Relaxed structures: Ca2MgRh2

In Ca2MgRh2, every Rh atom was replaced by Co, Cu, Ru or Au. Each began in the structure of Ca2MgRh2, and the atoms and the lattice relaxed within its symmetry.

Ca2MgRh2 (Immm), relaxed in BEEF-vdW (VASP):
{"group": "Immm", "cell": {"a": 4.235, "b": 5.965, "c": 8.772}, "sites": [["Ca", "4i", 0, 0, 0.2981], ["Mg", "2b", 0, 0.5, 0.5], ["Rh", "4g", 0, 0.2724, 0]]}

Ca2MgRh2 (Immm), relaxed in HSE06 (our DFT code):
{"group": "Immm", "cell": {"a": 4.138, "b": 5.921, "c": 8.701}, "sites": [["Ca", "4i", 0, 0, 0.2989], ["Mg", "2b", 0, 0.5, 0.5], ["Rh", "4g", 0, 0.2713, 0]]}

Ca2MgCo2 (Immm), spin-polarized, relaxed in BEEF-vdW (VASP):
{"group": "Immm", "cell": {"a": 4.465, "b": 5.243, "c": 9.101}, "sites": [["Ca", "4i", 0, 0, 0.299], ["Co", "4g", 0, 0.272, 0], ["Mg", "2b", 0, 0.5, 0.5]]}

Ca2MgCo2 (Immm), spin-polarized, relaxed in r2SCAN (our DFT code) (doubtful):
{"group": "Immm", "cell": {"a": 4.675, "b": 4.855, "c": 9.592}, "sites": [["Ca", "4i", 0, 0, 0.2989], ["Co", "4g", 0, 0.2614, 0], ["Mg", "2b", 0, 0.5, 0.5]]}

Ca2MgCo2 (Immm), spin-polarized, relaxed in HSE06 (our DFT code) (doubtful):
{"group": "Immm", "cell": {"a": 4.755, "b": 5.39, "c": 9.455}, "sites": [["Ca", "4i", 0, 0, 0.2977], ["Co", "4g", 0, 0.2488, 0], ["Mg", "2b", 0, 0.5, 0.5]]}

Ca2MgCu2 (Immm), relaxed in BEEF-vdW (VASP):
{"group": "Immm", "cell": {"a": 4.342, "b": 6.128, "c": 9.011}, "sites": [["Ca", "4i", 0, 0, 0.2963], ["Cu", "4g", 0, 0.2898, 0], ["Mg", "2b", 0, 0.5, 0.5]]}

Ca2MgCu2 (Immm), relaxed in r2SCAN (our DFT code):
{"group": "Immm", "cell": {"a": 4.297, "b": 6.015, "c": 8.868}, "sites": [["Ca", "4i", 0, 0, 0.296], ["Cu", "4g", 0, 0.2947, 0], ["Mg", "2b", 0, 0.5, 0.5]]}

Ca2MgCu2 (Immm), relaxed in HSE06 (our DFT code):
{"group": "Immm", "cell": {"a": 4.295, "b": 6.148, "c": 9.052}, "sites": [["Ca", "4i", 0, 0, 0.297], ["Cu", "4g", 0, 0.2904, 0], ["Mg", "2b", 0, 0.5, 0.5]]}

Ca2MgRu2 (Immm), relaxed in BEEF-vdW (VASP):
{"group": "Immm", "cell": {"a": 4.722, "b": 5.076, "c": 9.382}, "sites": [["Ca", "4i", 0, 0, 0.2993], ["Mg", "2b", 0, 0.5, 0.5], ["Ru", "4g", 0, 0.2597, 0]]}

Ca2MgRu2 (Immm), relaxed in r2SCAN (our DFT code):
{"group": "Immm", "cell": {"a": 4.696, "b": 4.954, "c": 9.399}, "sites": [["Ca", "4i", 0, 0, 0.2993], ["Mg", "2b", 0, 0.5, 0.5], ["Ru", "4g", 0, 0.2585, 0]]}

Ca2MgRu2 (Immm), relaxed in HSE06 (our DFT code):
{"group": "Immm", "cell": {"a": 4.693, "b": 4.949, "c": 9.422}, "sites": [["Ca", "4i", 0, 0, 0.2996], ["Mg", "2b", 0, 0.5, 0.5], ["Ru", "4g", 0, 0.258, 0]]}

Ca2MgAu2 (Immm), relaxed in BEEF-vdW (VASP):
{"group": "Immm", "cell": {"a": 4.377, "b": 6.552, "c": 8.991}, "sites": [["Au", "4g", 0, 0.2724, 0], ["Ca", "4i", 0, 0, 0.2978], ["Mg", "2b", 0, 0.5, 0.5]]}

Ca2MgAu2 (Immm), relaxed in r2SCAN (our DFT code):
{"group": "Immm", "cell": {"a": 4.347, "b": 6.349, "c": 8.836}, "sites": [["Au", "4g", 0, 0.2732, 0], ["Ca", "4i", 0, 0, 0.2986], ["Mg", "2b", 0, 0.5, 0.5]]}

Ca2MgAu2 (Immm), relaxed in HSE06 (our DFT code):
{"group": "Immm", "cell": {"a": 4.334, "b": 6.439, "c": 8.95}, "sites": [["Au", "4g", 0, 0.274, 0], ["Ca", "4i", 0, 0, 0.2986], ["Mg", "2b", 0, 0.5, 0.5]]}

Ca2MgCo2 (Immm), held on the lattice of Ca2MgRh2, spin-polarized, relaxed in PBEsol (our DFT code):
{"group": "Immm", "cell": {"a": 4.204, "b": 5.76, "c": 8.592}, "sites": [["Ca", "4i", 0, 0, 0.2976], ["Co", "4g", 0, 0.3064, 0], ["Mg", "2b", 0, 0.5, 0.5]]}

Ca2MgCo2 (Immm), held on the lattice of Ca2MgRh2, spin-polarized, relaxed in BEEF-vdW (VASP):
{"group": "Immm", "cell": {"a": 4.235, "b": 5.965, "c": 8.773}, "sites": [["Ca", "4i", 0, 0, 0.2972], ["Co", "4g", 0, 0.3075, 0], ["Mg", "2b", 0, 0.5, 0.5]]}

Ca2MgCo2 (Immm), held on the lattice of Ca2MgRh2, spin-polarized, relaxed in r2SCAN (our DFT code) (doubtful):
{"group": "Immm", "cell": {"a": 4.189, "b": 5.831, "c": 8.714}, "sites": [["Ca", "4i", 0, 0, 0.2907], ["Co", "4g", 0, 0.3078, 0], ["Mg", "2b", 0, 0.5, 0.5]]}

Ca2MgCo2 (Immm), held on the lattice of Ca2MgRh2, spin-polarized, relaxed in HSE06 (our DFT code) (doubtful):
{"group": "Immm", "cell": {"a": 4.137, "b": 5.922, "c": 8.702}, "sites": [["Ca", "4i", 0, 0, 0.2967], ["Co", "4g", 0, 0.2794, 0], ["Mg", "2b", 0, 0.5, 0.5]]}
